Relaxed surfaces of HgZnCuAlTe4 (I-4)

Miller indices refer to the conventional cell with roughly a = 6.2 Å, c = 12.2 Å. A slab's termination, or an adsorbate's site, needn't be the most stable one. Unless it was free, the lattice is the bulk crystal's, which may come from another functional.

A (110) slab (3 Al, 3 Cu, 3 Hg, 12 Te and 3 Zn atoms), relaxed in r2SCAN+rVV10 with the first 8 atoms held:
24
Lattice="7.5174 0 0 -2.4787 7.0969 0 0 0 25.2877" pbc="T T F"
Hg 0 0 11.517
Zn 2.519 3.548 11.517
Te 2.384 6.175 11.482
Te -0.005 2.81 11.553
Te 3.87 2.633 13.581
Al 3.759 0 13.693
Cu -1.239 3.548 13.693
Te -1.169 6.124 13.806
Te 2.367 6.489 6.875
Te -0.19 2.679 7.123
Hg 2.262 3.948 7.737
Zn 7.071 0.166 7.772
Te -1.089 6.192 9.223
Cu 1.419 7.015 9.207
Al 6.265 3.556 9.335
Te 3.839 2.517 9.483
Te -0.053 2.61 15.78
Te 2.545 6.319 15.858
Hg 2.65 3.481 16.005
Zn -2.431 7.065 15.953
Cu 3.396 0.279 17.468
Al 5.904 3.782 17.476
Te -1.261 6.241 18.162
Te 3.818 2.602 18.405

A (100) slab (4 Al, 4 Cu, 4 Hg, 16 Te and 4 Zn atoms), relaxed in r2SCAN+rVV10:
32
Lattice="6.1544 0 0 0 12.2592 0 0 0 26.4601" pbc="T T F"
Te 5.133 11.401 7.237
Te 0.957 1.216 7.299
Hg 4.213 4.688 8.443
Zn 3.112 0.131 8.673
Al 6.059 2.935 9.031
Cu 5.74 9.832 9.066
Te 4.617 7.757 9.98
Te 1.567 4.618 10.099
Te 1.766 10.607 10.08
Te 4.344 1.6 10.439
Zn 0.03 6.289 11.52
Al 3.249 9.162 11.712
Hg 0.114 12.164 11.725
Cu 2.919 3.248 11.789
Te 4.693 4.601 13.051
Te 1.487 7.814 13.113
Te 1.59 1.684 13.348
Te 4.539 10.731 13.409
Al 5.983 3.033 14.748
Hg 2.964 6.034 14.735
Cu 0.159 9.378 14.671
Zn 3.047 0.159 14.94
Te 4.888 7.73 16.022
Te 1.311 4.478 16.38
Te 1.511 10.748 16.361
Te 4.615 1.627 16.48
Cu 3.491 3.702 17.394
Al 3.172 9.065 17.429
Zn 6.12 6.261 17.787
Hg 5.019 10.818 18.017
Te 4.099 5.272 19.223
Te 2.121 7.346 19.161

A (101) slab (6 Al, 6 Cu, 6 Hg, 24 Te and 6 Zn atoms), relaxed in r2SCAN+rVV10 with the first 22 atoms held:
48
Lattice="6.1544 0 0 0 13.7173 0 0 0 30.7607" pbc="T T F"
Te 1.484 1.903 11.992
Te 4.561 8.761 11.992
Cu 0 6.836 12.63
Cu 3.077 13.695 12.63
Te 4.721 4.84 13.411
Te 1.643 11.699 13.411
Zn 0 2.717 14.005
Zn 3.077 9.575 14.005
Te 4.67 0.616 14.555
Te 1.593 7.475 14.555
Al 3.077 5.456 15.38
Al 0 12.314 15.38
Te 1.434 3.508 16.063
Te 4.511 10.367 16.063
Hg 3.077 1.336 16.755
Hg 0 8.195 16.755
Te 4.561 6 17.492
Te 1.484 12.859 17.492
Cu 0 4.075 18.13
Cu 3.077 10.934 18.13
Te 4.721 2.079 18.911
Te 1.643 8.938 18.911
Te 1.322 0.582 7.73
Te 4.405 7.632 7.659
Cu 2.966 2.258 8.329
Te 1.548 10.205 8.891
Zn 5.812 6.064 8.952
Zn 2.665 12.503 9.035
Te 4.909 3.515 9.052
Al 3.146 8.309 9.778
Al 0.025 1.351 9.866
Te 1.535 6.334 10.638
Te 4.571 13.116 10.634
Hg 3.109 4.046 11.21
Hg 0.106 10.834 11.19
Zn 3.134 6.879 19.542
Zn 0.094 0.048 19.569
Te 1.663 4.7 19.989
Te 4.783 11.546 19.967
Al 3.086 2.649 20.924
Al 0.024 9.454 20.949
Te 1.677 0.547 21.59
Hg 5.767 5.19 21.733
Te 4.436 7.631 21.675
Hg 2.953 11.241 21.897
Cu 5.993 1.93 22.387
Te 4.223 3.382 23.173
Te 1.016 10.091 23.247

A (102) slab (5 Al, 5 Cu, 5 Hg, 20 Te and 5 Zn atoms), relaxed in r2SCAN+rVV10 with the first 8 atoms held:
40
Lattice="6.1544 0 0 0 17.3723 0 0 0 23.198" pbc="T T F"
Te 1.593 4.304 11.473
Te 1.434 0.064 11.648
Al 3.077 2.128 11.617
Zn 3.077 6.471 11.617
Cu 3.077 10.814 11.617
Te 1.484 12.842 11.621
Hg 3.077 15.157 11.617
Te 1.643 8.673 11.725
Te 1.282 4.442 7.049
Te 1.623 8.639 6.974
Te 1.314 17.157 7.051
Te 1.363 12.977 7.203
Hg 2.603 2.053 7.789
Al 2.612 6.431 7.87
Zn 2.641 10.867 7.855
Cu 2.547 15.13 7.868
Te 4.639 15.179 9.294
Zn 0.082 17.311 9.32
Cu 0.118 4.254 9.354
Hg 0.057 8.668 9.379
Al 0.007 13.05 9.407
Te 4.62 6.315 9.472
Te 4.561 10.927 9.537
Te 4.745 2.162 9.55
Te 4.724 10.81 13.606
Te 4.617 2.046 13.752
Te 4.506 6.511 13.818
Al 6.135 8.564 13.815
Zn 0.028 12.983 13.834
Cu 0.095 0.018 13.863
Te 4.774 15.238 13.877
Hg 0.248 4.364 14.009
Al 2.63 15.275 15.291
Zn 2.671 2.175 15.434
Cu 2.548 6.396 15.429
Hg 2.642 10.656 15.377
Te 1.215 8.45 16.101
Te 1.431 13.13 16.076
Te 1.42 17.355 16.098
Te 1.606 4.274 16.402
